Relaxed structures: FePt on amorphous HfO2

The learned potential PET-MAD made the oxide and the electrode by melting and quenching. DFT then relaxed the atoms toward forces of 0.1 eV/Å.

A periodic stack of oxide and electrode (Fe45Hf42O84Pt45), relaxed in r2SCAN:
216
Lattice="10.5 0 0 0 10.5 0 0 0 26.0028" pbc="T T T"
Hf 3.826 5.77 0.265
Hf 5.389 0.195 0.401
O 8.738 3.054 0.412
O 1.176 2.192 0.826
O 6.841 9.209 0.92
Hf 6.791 7.075 1.112
O 0.1 7.844 1.167
O 8.973 0.666 1.428
O 0.53 4.721 1.552
O 3.203 4.252 1.68
O 5.363 5.774 1.704
O 2.986 6.905 1.721
O 1.866 9.87 1.762
O 4.562 9.709 2.007
Hf 10.366 9.752 1.969
O 6.116 1.33 2.127
O 8.471 6.537 2.234
Hf 1.704 3.207 2.541
Hf 10.457 6.337 2.537
Hf 8.385 2.29 2.577
Hf 3.039 8.666 2.855
O 6.482 7.758 3.035
Hf 6.743 9.746 3.009
O 8.843 8.976 3.165
O 10.194 2.904 3.273
Hf 4.016 5.348 3.283
O 2.773 1.72 3.521
O 5.191 3.726 3.607
O 1.186 7.576 3.64
Hf 4.816 1.749 3.671
O 0.222 0.181 3.752
O 7.97 0.826 3.845
O 7.731 3.588 3.98
O 2.232 4.535 4.09
O 4.102 7.24 4.14
O 9.579 5.669 4.266
Hf 8.061 7.193 4.304
O 5.279 10.413 4.367
O 2.495 9.487 4.775
O 7.292 9.093 5.119
Hf 9.19 10.11 5.088
Hf 1.572 0.841 5.157
Hf 9.553 3.775 5.153
O 6.571 6.201 5.345
O 9.653 8.043 5.439
O 5.695 2.05 5.543
Hf 6.317 4.013 5.454
O 4.398 4.941 5.603
Hf 1.198 8.06 5.625
O 10.202 1.812 5.727
Hf 4.702 7.002 6.047
O 2.558 2.387 6.114
Hf 6.185 0.045 6.237
O 0.52 4.637 6.233
Hf 2.495 4.498 6.274
O 2.576 6.661 6.284
O 0.513 9.934 6.274
O 8.062 3.976 6.476
O 8.13 0.548 6.567
O 4.992 8.875 6.721
Fe 9.398 1.546 7.542
Fe 2.458 1.661 7.849
Pt 0.037 3.745 8.075
Fe 0.566 10.425 8.093
Pt 4.886 1.221 8.387
Pt 6.91 7.379 8.443
Pt 5.146 3.9 8.52
Pt 7.71 4.775 8.595
Fe 4.669 9.026 8.597
Pt 1.54 8.085 8.718
Fe 2.845 10.286 8.891
Pt 7.394 2.078 9.001
Pt 2.529 3.845 8.985
Pt 4.414 6.455 9.033
Pt 7.058 9.95 9.12
Pt 10.218 5.986 9.325
Pt 9.481 8.622 9.326
Fe 0.861 1.79 9.386
Fe 9.385 0.545 9.575
Pt 9.421 3.169 10.331
Fe 1.048 10.069 10.292
Fe 8.153 6.69 10.357
Fe 4.748 0.024 10.484
Fe 6.167 4.978 10.523
Pt 2.076 6.081 10.63
Fe 2.678 1.327 10.793
Pt 5.856 8.214 10.83
Pt 3.151 8.597 10.817
Pt 5.532 2.426 10.905
Fe 3.921 4.364 10.932
Fe 10.341 7.272 11.439
Fe 0.074 1.196 11.48
Pt 1.419 3.501 11.547
Pt 8.047 1.201 11.708
Fe 9.402 5.215 11.681
Fe 4.541 6.377 11.75
Pt 8.295 8.861 11.876
Fe 7.489 3.73 12.078
Fe 3.544 0.017 12.421
Pt 7.012 6.235 12.418
Pt 6.01 10.224 12.639
Fe 2.066 7.439 12.728
Pt 0.253 9.358 12.719
Fe 5.41 4.367 12.787
Pt 3.705 2.587 12.906
Fe 3.02 5.24 13
Pt 9.728 3.032 13.118
Fe 0.697 5.577 13.073
Fe 4.289 8.322 13.177
Fe 6.22 2.132 13.287
Pt 1.512 1.096 13.409
Pt 9.199 6.916 13.725
Fe 8.909 0.26 13.934
Fe 5.054 6.306 14.056
Fe 2.386 9.266 14.1
Pt 6.847 8.28 14.308
Pt 1.729 3.609 14.515
Fe 4.361 10.36 14.536
Fe 3.01 7.006 14.722
Pt 7.145 4.993 14.761
Fe 0.769 7.685 14.753
Fe 4.075 4.5 14.902
Fe 6.762 0.265 14.995
Pt 7.963 2.416 14.999
Fe 10.405 1.73 15.232
Pt 9.883 4.715 15.205
Fe 0.277 9.937 15.18
Pt 4.869 2.128 15.364
Fe 8.938 8.742 15.491
Fe 4.709 8.274 15.558
Pt 2.456 1.043 15.957
Fe 8.784 0.413 16.239
Fe 8.58 6.508 16.259
Pt 1.539 5.813 16.363
Fe 6.381 6.836 16.387
Pt 2.401 8.728 16.555
Fe 6.851 9.159 16.726
Pt 3.019 3.525 16.995
Pt 5.668 4.199 16.998
Pt 4.036 6.317 16.969
Pt 4.651 10.254 17.02
Pt 8.283 3.92 17.246
Pt 6.767 1.572 17.276
Pt 0.466 3.098 17.264
Pt 10.466 7.875 17.312
Pt 0.438 0.328 17.528
Fe 10.091 5.417 17.776
Fe 8.743 9.508 17.888
Fe 7.842 7.5 18.056
Fe 5.388 7.992 18.234
O 5.705 1.796 19.173
Hf 4.364 3.248 19.248
O 0.211 5.297 19.601
O 8.47 10.246 19.563
O 7.765 6.969 19.842
O 5.697 9.194 19.754
Hf 1.283 3.551 19.9
O 5.005 6.86 19.901
O 3.008 4.671 19.968
Hf 6.657 0.385 20.142
Hf 10.339 0.138 20.165
O 2.949 2.107 20.256
O 10.415 2.122 20.464
O 1.757 10.063 20.616
O 5.501 4.218 20.749
Hf 9.381 6.208 20.768
O 10.101 8.465 20.934
Hf 6.397 7.833 21.112
Hf 4.111 5.728 21.284
O 8.733 4.333 21.401
O 7.507 1.731 21.501
Hf 3.2 0.615 21.694
O 5.147 0.652 21.7
Hf 1.514 8.336 21.717
O 2.358 6.549 21.824
Hf 6.944 3.591 21.925
O 7.191 9.597 21.946
O 1.065 3.719 22.002
O 9.854 0.399 22.187
O 8.071 7.16 22.385
O 3.256 9.174 22.439
Hf 9.905 2.507 22.498
O 10.466 6.349 22.504
O 5.108 7.166 22.562
O 3.556 4.497 22.922
Hf 9.094 9.004 22.873
Hf 6.612 0.723 23.325
Hf 1.545 5.248 23.325
O 5.664 2.636 23.42
O 0.678 8.866 23.378
O 2.701 1.407 23.474
O 7.157 4.812 23.502
O 8.18 2.356 23.761
O 9.939 4.187 23.896
Hf 8.861 6.018 24.028
Hf 4.148 8.272 24.116
O 8.187 10.23 24.209
Hf 3.845 3.018 24.285
O 5.32 9.949 24.423
O 0.19 1.866 24.509
O 2.68 6.781 24.641
O 9.265 7.898 24.62
O 2.16 4.03 25
O 0.33 5.957 25.122
Hf 7.001 3.683 25.158
O 2.607 9.301 25.177
Hf 0.815 8.003 25.286
Hf 8.996 1.048 25.449
Hf 1.877 0.693 25.451
O 6.763 1.467 25.525
O 5.04 4.135 25.521
O 5.15 7.237 25.598
Hf 0.237 3.793 25.762
O 7.732 5.595 25.766
O 0.093 10.1 25.804
O 3.775 1.429 25.857

A periodic stack of oxide and electrode (Fe45Hf42O84Pt45), relaxed in r2SCAN:
216
Lattice="10.5 0 0 0 10.5 0 0 0 25.7083" pbc="T T T"
O 0.197 1.053 0.112
O 4.158 1.214 0.109
O 6.196 9.097 0.084
Hf 7.106 0.416 0.42
O 8.863 8.307 0.389
O 0.645 5.743 0.63
O 6.606 2.312 0.693
Hf 2.068 7.421 0.862
O 3.198 9.142 1.093
O 4.168 3.462 1.392
O 2.118 1.293 1.631
O 3.77 6.626 1.648
O 6.471 7.123 1.647
Hf 5.03 8.557 1.749
O 8.455 0.577 1.932
O 9.069 3.461 1.865
Hf 0.041 1.531 2.055
O 5.726 10.483 2.118
Hf 4.063 1.516 2.205
Hf 10.316 4.998 2.32
O 6.241 4.801 2.414
Hf 9.57 8.484 2.381
O 8.872 6.463 2.545
O 0.903 7.339 2.513
Hf 4.129 4.936 2.746
O 0.371 10.121 2.72
O 0.854 3.275 2.759
Hf 7.358 3.277 2.947
O 7.86 8.799 3.276
O 2.224 5.281 3.425
O 5.814 1.995 3.569
Hf 7.023 6.572 3.575
O 3.374 0.318 3.722
O 5.38 8.189 3.732
Hf 7.222 0.189 3.867
O 3.4 2.945 3.952
O 8.375 1.9 4.312
O 7.818 4.665 4.383
O 10.466 5.164 4.37
O 5.087 5.708 4.379
O 0.028 8.433 4.498
Hf 1.543 10.05 4.509
O 0.732 1.509 4.561
Hf 1.328 6.747 4.624
Hf 1.525 3.577 4.673
O 2.691 8.223 4.759
Hf 4.353 1.573 5.294
O 5.728 10.487 5.28
O 8.106 7.104 5.355
Hf 4.544 8.799 5.443
O 8.454 10.195 5.454
Hf 9.642 1.384 5.913
O 2.584 5.154 5.911
Hf 8.865 5.267 6.023
O 3.22 10.357 6.009
O 5.101 3.256 6.102
O 10.142 3.461 6.094
Hf 9.351 8.543 6.242
Hf 4.766 5.257 6.283
O 0.016 6.72 6.277
O 0.379 10.159 6.296
O 5.212 7.346 6.612
O 6.833 5.181 6.91
Pt 2.316 2.015 7.417
Fe 2.323 4.497 7.749
Fe 4.627 2.975 7.925
Fe 0.429 3.594 7.857
Pt 3.077 9.92 7.987
Fe 6.295 6.745 8.093
Fe 0.65 0.191 8.155
Pt 0.55 6.231 8.271
Fe 6.586 4.362 8.636
Pt 8.797 9.972 8.63
Pt 6.726 1.671 8.653
Pt 9.36 1.998 8.829
Pt 8.528 7.366 8.87
Pt 8.947 4.715 8.957
Pt 4.306 5.289 9.069
Fe 4.339 1.147 9.2
Pt 2.709 7.508 9.198
Fe 0.286 8.57 9.275
Fe 2.968 3.185 9.564
Fe 5.56 7.314 9.901
Fe 1.233 2.07 9.992
Fe 6.919 9.208 9.98
Fe 1.927 5.205 10.056
Fe 5.207 3.032 10.161
Pt 4.399 9.347 10.286
Pt 1.825 10.155 10.254
Fe 0.137 3.856 10.595
Fe 10.184 6.345 10.558
Pt 7.745 3.132 10.755
Fe 7.376 7.318 11.143
Pt 8.93 0.59 11.202
Pt 6.076 0.765 11.16
Pt 6.059 5.251 11.238
Fe 9.357 8.514 11.2
Fe 3.637 6.391 11.387
Pt 1.367 7.861 11.529
Pt 3.477 1.556 11.56
Fe 3.488 4.158 11.627
Fe 8.845 5.309 11.736
Fe 7.389 9.354 12.173
Fe 1.563 2.956 12.308
Pt 0.855 0.626 12.413
Pt 1.224 5.369 12.543
Pt 5.25 7.958 12.572
Pt 5.585 2.998 12.732
Pt 9.561 3.05 12.72
Pt 3.008 9.607 12.744
Pt 8.427 7.31 13.332
Fe 9.552 9.661 13.329
Fe 4.707 5.631 13.389
Pt 7.68 1.228 13.482
Fe 2.897 7.111 13.514
Pt 7.303 4.904 13.661
Pt 4.61 0.885 14.006
Pt 0.438 7.625 13.959
Pt 3.049 3.876 14.143
Fe 9.759 5.256 14.293
Fe 10.151 1.248 14.489
Fe 2.03 1.488 14.547
Pt 6.498 9.444 14.5
Fe 0.636 3.368 14.631
Fe 1.052 9.887 14.673
Fe 6.19 6.891 14.754
Fe 8.622 3.308 15.119
Pt 3.941 8.984 15.102
Pt 5.532 3.788 15.244
Fe 1.498 5.694 15.224
Fe 8.655 10.269 15.271
Fe 8.176 8.036 15.716
Pt 3.93 6.455 15.788
Pt 6.712 1.483 15.955
Fe 3.799 1.957 16.038
Fe 8.112 5.482 15.978
Fe 1.817 7.947 16.052
Fe 10.07 6.764 16.17
Fe 10.225 4.477 16.381
Fe 5.78 7.993 16.679
Pt 9.324 1.562 16.812
Pt 1.327 2.413 16.8
Pt 10.298 9.309 16.789
Pt 2.341 10.391 16.818
Pt 3.303 4.208 16.939
Fe 7.644 3.521 17.165
Pt 4.926 0.054 17.358
Pt 5.906 5.353 17.355
Pt 7.566 9.751 17.441
Fe 5.309 2.85 17.547
Pt 1.477 6.053 17.637
Fe 3.704 8.345 17.57
Pt 7.818 7.111 17.887
O 8.368 3.029 18.863
O 1.339 2.646 19.059
Hf 3.129 1.791 19.279
O 5.046 2.662 19.41
O 4.025 8.111 19.433
O 6.997 10.125 19.446
Hf 6.937 1.654 19.578
Hf 7.9 4.982 19.8
O 4.521 5.37 19.849
O 1.593 6.049 19.826
O 0.093 0.437 19.885
O 7.098 6.856 19.917
Hf 10.148 2.403 20.123
O 9.836 4.623 20.145
Hf 5.068 9.725 20.115
O 3.37 0.169 20.303
O 9.464 7.854 20.538
Hf 3.283 6.7 20.63
O 8.428 1.542 20.986
O 6.904 3.724 20.976
Hf 4.843 3.969 21.125
Hf 0.082 6.234 21.14
O 5.876 0.996 21.232
O 3.176 2.725 21.21
Hf 10.394 9.551 21.163
O 1.438 8.118 21.407
Hf 7.659 7.776 21.621
O 5.84 8.78 21.799
O 8.424 5.813 21.919
O 0.413 2.437 21.985
O 3.285 5.051 22.085
O 8.594 9.568 22.2
O 5.738 5.527 22.444
O 0.866 5.134 22.598
O 3.693 7.539 22.577
Hf 7.212 1.309 22.709
Hf 2.085 3.388 22.807
O 0.426 10.068 23.12
O 5.928 2.896 23.306
Hf 7.347 4.515 23.258
O 8.505 2.821 23.376
O 10.355 7.402 23.388
Hf 1.922 8.333 23.4
Hf 4.205 5.799 23.801
O 7.516 7.953 23.772
Hf 5.231 9.034 23.779
Hf 10.28 1.786 23.941
O 6.086 0.324 24.049
O 1.949 1.65 23.977
O 3.332 9.66 24.052
Hf 9.372 9.025 24.239
O 3.469 3.954 24.345
O 8.575 0.451 24.503
O 0.376 3.598 24.496
Hf 0.058 5.542 24.456
O 2.29 6.652 24.598
O 8.536 5.538 24.71
O 5.111 7.285 24.827
O 6.025 4.957 24.944
Hf 5.038 2.987 25.253
O 1.049 8.904 25.346
Hf 2.244 0.348 25.521
Hf 7.071 6.889 25.498

A periodic stack of oxide and electrode (Fe45Hf42O84Pt45), relaxed in r2SCAN:
216
Lattice="10.5 0 0 0 10.5 0 0 0 25.4037" pbc="T T T"
Hf 2.885 10.114 0.01
O 0.971 0.554 0.106
O 6.204 0.74 0.267
Hf 1.005 4.447 0.452
O 9.645 5.547 0.813
Hf 6.912 9.448 0.774
O 8.037 2.481 0.937
O 7.021 5.271 1.078
O 7.821 7.696 1.293
O 4.948 2.76 1.39
O 10.343 3.128 1.439
O 1.817 6.223 1.4
O 4.524 6.401 1.503
Hf 10.113 1.024 1.598
O 2.777 8.64 1.571
O 3.62 0.478 1.7
O 2.587 3.76 1.725
Hf 8.62 4.263 2.037
Hf 6.481 1.689 2.123
O 5.576 8.844 2.214
O 10.278 9.459 2.231
O 7.861 0.019 2.282
Hf 0.991 7.865 2.449
Hf 6.327 6.886 2.485
O 1.302 1.264 2.609
Hf 3.324 2.155 2.912
Hf 3.387 5.348 2.867
Hf 3.837 9.535 3.211
O 7.447 2.93 3.416
O 7.351 5.438 3.508
O 5.219 1.031 3.624
O 9.601 1.211 3.704
O 4.488 3.836 3.672
O 9.756 4.728 3.789
O 2.19 8.433 3.917
Hf 8.913 9.531 3.915
O 4.881 6.469 4.031
O 10.163 7.564 4.027
O 7.678 7.95 4.007
O 1.909 5.793 4.111
O 2.888 0.469 4.302
O 1.981 2.963 4.345
Hf 0.989 1.113 4.618
Hf 6.073 4.454 4.883
Hf 8.635 6.274 4.928
O 7.567 0.284 5.081
Hf 8.4 2.203 5.134
Hf 0.836 4.399 5.101
O 4.924 9.161 5.095
O 0.157 9.797 5.194
Hf 5.544 0.606 5.612
O 8.116 4.247 5.711
Hf 1.101 7.89 5.674
O 6.379 2.605 5.788
O 10.342 2.524 5.874
O 6.752 6.364 5.887
Hf 4.788 7.296 5.969
O 10.469 6.114 6.106
O 3.982 1.911 6.16
O 4.604 4.981 6.199
O 2.893 7.415 6.316
O 1.951 4.247 6.828
Fe 7.403 3.542 7.336
Hf 3.738 3.566 7.27
Pt 3.819 0.644 7.817
Fe 9.78 2.812 7.843
Pt 7.69 6.545 7.761
Pt 7.899 1.22 7.977
Fe 10.122 6.087 7.974
Pt 8.274 9.109 8.035
Pt 0.279 8.437 8.189
Pt 5.405 7.588 8.738
Pt 1.223 4.396 8.775
Pt 10.174 0.391 8.903
Pt 5.732 4.955 8.892
Pt 5.692 2.271 8.967
Pt 5.99 10.122 8.976
Pt 8.504 4.453 9.225
Pt 1.888 1.731 9.345
Pt 2.503 9.428 9.311
Fe 3.81 6.183 9.946
Pt 1.539 6.92 9.856
Fe 10.21 2.801 9.968
Pt 8.998 7.201 10.026
Pt 3.644 3.739 10.085
Fe 4.029 0.71 10.296
Pt 7.902 2.105 10.65
Fe 4.657 9.068 10.754
Pt 8.255 9.688 10.758
Fe 0.494 9.264 10.867
Fe 5.997 3.614 10.998
Pt 10.463 5.037 10.981
Fe 6.658 7.707 10.988
Fe 2.235 0.172 11.516
Fe 5.94 0.331 11.536
Pt 7.639 5.448 11.639
Fe 4.578 7.026 11.615
Pt 10.471 1.083 11.706
Fe 2.646 8.394 11.718
Pt 1.678 3.189 11.826
Pt 4.253 2.103 12.321
Pt 2.551 5.757 12.282
Pt 0.32 7.242 12.383
Fe 8.319 7.766 12.605
Pt 9.176 3.351 12.683
Pt 4.984 4.765 12.802
Fe 5.869 8.912 12.788
Pt 8.071 0.686 12.929
Fe 6.662 2.752 12.922
Fe 9.819 9.441 12.938
Fe 3.913 10.027 12.964
Fe 6.257 6.816 13.295
Fe 1.959 1.352 13.488
Fe 0.631 4.736 13.671
Fe 9.167 5.754 13.698
Fe 3.934 7.704 13.735
Fe 5.84 0.36 13.935
Pt 1.671 9.287 13.9
Fe 7.156 4.739 14.013
Fe 10.311 1.637 14.226
Pt 3.042 3.768 14.222
Fe 7.694 9.194 14.296
Fe 3.887 1.307 14.657
Fe 10.093 7.688 14.652
Pt 1.951 6.62 14.874
Fe 5.7 8.404 15.077
Pt 5.686 3.136 15.334
Pt 8.787 3.474 15.389
Pt 5.237 5.895 15.393
Fe 3.795 9.644 15.368
Pt 9.942 10.011 15.384
Pt 7.734 1.091 15.467
Pt 7.787 6.968 15.46
Fe 1.728 0.796 15.712
Pt 1.012 3.338 15.766
Pt 10.148 5.601 16.15
Fe 3.304 2.409 16.389
Fe 1.787 8.847 16.456
Fe 10.048 1.585 16.714
Pt 3.119 4.895 16.698
Fe 3.604 7.421 16.702
Pt 5.384 0.847 16.751
Pt 7.341 9.309 16.904
Pt 7.59 4.928 17.194
Pt 9.759 8.094 17.182
Fe 1.48 6.785 17.287
Fe 4.945 8.984 17.294
Fe 3.07 0.06 17.432
Fe 7.259 2.468 17.491
Fe 1.5 2.011 17.746
Fe 0.667 10.335 17.664
Fe 9.696 3.482 17.756
Fe 8.434 0.831 17.974
O 4.367 7.678 18.563
O 3.778 4.316 18.774
Hf 4.307 2.257 18.969
O 6.822 6.111 19.066
O 1.259 6.343 19.07
O 6.412 2.675 19.17
O 3.537 0.362 19.284
O 2.07 2.563 19.474
O 0.623 10.181 19.547
O 9.975 3.642 19.63
O 9.158 8.044 19.573
Hf 4.784 5.852 19.708
Hf 7.787 4.238 19.818
Hf 1.652 4.55 19.814
Hf 0.629 8.153 19.758
O 8.715 0.968 19.852
Hf 7.25 8.013 19.909
O 6.261 9.813 19.916
Hf 0.244 1.566 20.028
Hf 4.183 9.189 20.16
Hf 6.919 1.135 20.851
O 4.91 1.705 20.95
O 5.863 4.697 20.913
O 3.136 5.436 20.939
O 2.362 8.663 20.885
O 5.209 7.457 20.968
O 8.387 5.487 21.328
O 7.646 2.937 21.506
O 0.89 4.563 21.703
O 0.318 7.357 21.651
O 1.494 1.618 21.778
O 7.406 8.341 21.883
O 4.567 9.791 22.11
Hf 3.53 1.259 22.389
Hf 9.944 5.776 22.639
O 7.364 0.469 22.717
Hf 6.868 4.528 22.662
O 3.727 3.296 22.818
Hf 1.546 8.531 22.843
O 10.412 9.901 22.79
Hf 2.601 4.981 22.881
Hf 5.39 8.052 23.019
O 3.309 7.047 23.187
Hf 8.584 9.253 23.286
O 2.336 10.328 23.341
O 6.166 6.168 23.631
Hf 0.669 1.391 23.676
O 9.423 2.153 23.756
O 8.525 4.851 23.832
O 9.316 7.401 23.828
O 0.989 5.643 24.045
O 6.177 3.151 24.065
O 3.88 1.282 24.424
Hf 7.637 1.675 24.444
O 1.59 3.081 24.42
O 6.947 8.432 24.388
O 3.453 5.021 24.829
O 1.69 8.348 24.839
O 4.415 8.701 24.841
Hf 4.312 3.168 24.944
Hf 7.93 6.421 25.073
O 8.604 10.364 25.074
Hf 3.227 7.05 25.386

A periodic stack of oxide and electrode (Fe45Hf42O84Pt45), relaxed in r2SCAN:
216
Lattice="10.5 0 0 0 10.5 0 0 0 25.5175" pbc="T T T"
O 9.607 0.314 0.055
Hf 5.667 4.427 0.19
O 4.718 0.368 0.26
Hf 3.477 7.02 0.382
Hf 3.153 1.804 0.465
Hf 7.439 7.197 0.518
O 1.259 1.179 0.735
O 7.219 10.411 0.94
O 9.317 6.075 1.03
O 5.515 7.788 1.055
O 9.081 2.87 1.19
O 1.707 6.212 1.344
O 4.283 5.439 1.596
O 3.235 8.645 1.639
O 0.688 9.257 1.572
O 7.006 5.391 1.671
Hf 7.279 1.89 1.759
Hf 9.181 9.608 1.841
Hf 5.156 9.666 1.815
O 5.569 3.135 1.992
O 2.977 3.084 2.071
Hf 9.114 4.593 2.332
O 7.888 8.111 2.382
O 3.428 0.545 2.494
Hf 2.366 4.944 2.733
O 0.479 3.849 2.824
O 8.694 0.773 2.887
O 5.982 0.849 3.107
Hf 1.995 9.674 3.051
Hf 5.745 5.071 3.249
O 7.692 3.528 3.365
Hf 4.31 2.189 3.553
O 5.006 9.067 3.759
O 9.853 9.062 3.75
O 1.003 0.744 3.923
O 3.876 5.738 4.05
O 9.153 5.741 4.018
Hf 8.351 7.662 4.304
Hf 0.861 2.642 4.406
O 6.366 6.67 4.368
O 2.818 3.342 4.541
O 1.396 5.605 4.457
O 5.577 3.618 4.664
O 2.409 8.526 4.768
Hf 9.18 0.292 4.86
O 9.473 2.37 5.001
Hf 4.493 7.545 4.981
O 7.691 9.35 5.122
Hf 5.842 10.401 5.128
O 4.309 1.11 5.214
Hf 7.519 3.196 5.404
O 7.337 1.241 5.591
Hf 10.213 5.47 5.809
O 9.769 7.461 5.867
Hf 2.724 4.907 5.952
O 0.883 3.776 6.175
O 0.038 10.154 6.211
O 5.285 8.819 6.322
O 8.48 4.608 6.427
Hf 1.026 8.433 6.351
O 4.002 6.406 6.564
O 1.374 6.323 6.807
Pt 5.652 1.775 7.609
Fe 5.917 9.324 7.981
Pt 2.216 1.76 8.094
Pt 5.594 4.465 8.197
Pt 0.141 0.147 8.332
Fe 4.091 6.563 8.407
Pt 3.075 4.152 8.635
Fe 4.073 0.012 8.657
Pt 8.366 1.654 8.743
Pt 8.261 4.352 8.65
Fe 1.642 6.286 8.706
Pt 0.395 3.771 8.828
Pt 2.3 8.747 8.83
Pt 10.192 7.938 8.866
Pt 8.117 9.564 8.897
Pt 7.797 6.964 9.272
Fe 4.161 2.042 9.545
Fe 4.734 8.466 9.469
Fe 6.139 0.523 9.667
Fe 6.453 2.896 9.758
Fe 9.862 5.78 10.126
Fe 2.262 0.522 10.218
Pt 5.583 6.083 10.323
Fe 1.676 5.033 10.542
Fe 3.151 6.891 10.455
Pt 10.309 1.547 10.556
Fe 0.431 9.551 10.613
Fe 0.95 7.201 10.949
Fe 4.356 0.014 10.988
Pt 7.916 4.325 11.246
Fe 10.46 3.913 11.327
Fe 9.163 8.02 11.285
Pt 7.066 9.302 11.294
Pt 2.219 2.693 11.442
Pt 7.506 1.475 11.545
Fe 2.535 9.142 11.479
Pt 4.96 2.468 11.781
Pt 3.752 4.901 11.923
Pt 4.801 8.151 11.945
Fe 9.394 10.26 12.216
Fe 1.107 0.372 12.364
Pt 7.206 6.704 12.496
Pt 9.815 5.962 12.677
Fe 0.481 8.611 12.654
Fe 5.721 0.146 12.902
Fe 6.015 4.518 12.854
Pt 9.43 2.552 12.989
Fe 1.449 4.726 12.971
Pt 2.489 7.077 12.985
Pt 3.38 0.765 13.342
Fe 6.437 8.72 13.891
Pt 6.603 2.425 14.014
Fe 8.08 4.531 14.017
Pt 8.918 8.219 13.959
Pt 1.544 2.521 14.136
Pt 4.811 6.433 14.111
Fe 4.058 9.002 14.108
Pt 7.983 0.209 14.24
Pt 4.115 3.428 14.193
Fe 10.357 0.775 14.37
Pt 1.66 9.513 14.602
Pt 0.692 6.987 14.917
Fe 7.167 6.675 15.038
Pt 10.443 4.436 15.112
Fe 6.087 4.597 15.235
Pt 5.525 0.251 15.416
Fe 8.775 2.549 15.399
Pt 2.557 5.099 15.525
Fe 2.999 7.538 15.723
Fe 3.428 1.703 15.852
Fe 5.259 8.131 15.884
Fe 7.507 8.808 15.988
Fe 1.226 0.942 16.229
Pt 9.855 9.723 16.187
Fe 6.552 2.783 16.482
Fe 1.57 3.13 16.634
Pt 8.222 4.728 16.559
Fe 4.62 5.868 16.693
Pt 9.348 7.152 16.744
Pt 3.282 9.863 16.738
Fe 4.331 3.614 16.762
Pt 7.886 0.783 17.023
Fe 1.228 8.348 16.99
Fe 10.169 2.524 17.165
Pt 6.739 6.906 17.507
Fe 5.285 1.573 17.656
Fe 4.015 7.647 17.746
Pt 5.877 9.529 17.821
Fe 6.064 4.537 18.04
Pt 2.68 1.601 18.219
Hf 0.088 0.202 18.814
O 0.799 8.812 18.77
O 10.026 2.392 19.057
O 7.604 3.877 19.2
O 1.635 5.551 19.243
Hf 7.733 1.908 19.366
Hf 0.137 6.964 19.435
O 5.698 1.858 19.48
O 3.742 7.746 19.595
O 5.629 5.223 19.82
O 6.22 9.603 19.885
O 8.872 0.049 19.98
Hf 1.011 3.728 20.043
Hf 3.699 5.723 19.975
O 8.617 7.368 19.997
O 3.245 0.666 20.131
O 3.159 3.728 20.114
O 9.852 5.137 20.403
Hf 7.722 5.447 20.473
Hf 4.298 9.431 20.568
O 0.757 0.46 20.755
Hf 4.38 2.34 20.948
O 0.9 7.541 21.093
Hf 7.541 8.722 21.062
O 7.719 1.81 21.416
O 10.487 2.867 21.663
Hf 9.594 0.969 21.836
O 6.917 6.838 21.751
O 1.554 4.9 22.045
O 3.818 6.284 21.96
O 2.827 9.046 22.044
O 5.551 8.812 22.148
Hf 2.211 0.514 22.192
O 4.434 0.583 22.152
O 8.02 4.401 22.24
O 2.715 2.462 22.269
O 5.317 3.359 22.402
O 8.575 9.688 22.508
Hf 10.039 4.686 22.599
Hf 1.957 7.169 22.664
Hf 7.06 2.663 23.182
O 0.472 0.325 23.327
O 10.337 6.596 23.255
Hf 5.583 6.935 23.288
Hf 3.023 4.093 23.558
O 6.509 0.708 23.739
O 8.981 1.912 23.697
Hf 4.806 10.012 23.829
O 4.077 8.064 24.229
O 2.806 0.203 24.285
O 4.507 5.522 24.406
O 2.142 5.785 24.398
O 6.668 8.52 24.387
Hf 8.017 10.054 24.442
O 10.155 4.381 24.6
O 6.876 5.876 24.614
O 1.795 2.991 24.735
O 1.464 8.08 24.653
O 4.262 3.112 24.94
Hf 1.023 9.974 25.12
Hf 10.33 2.379 25.207
Hf 0.277 6.387 25.203
O 6.941 2.942 25.251
O 9.051 8.398 25.464
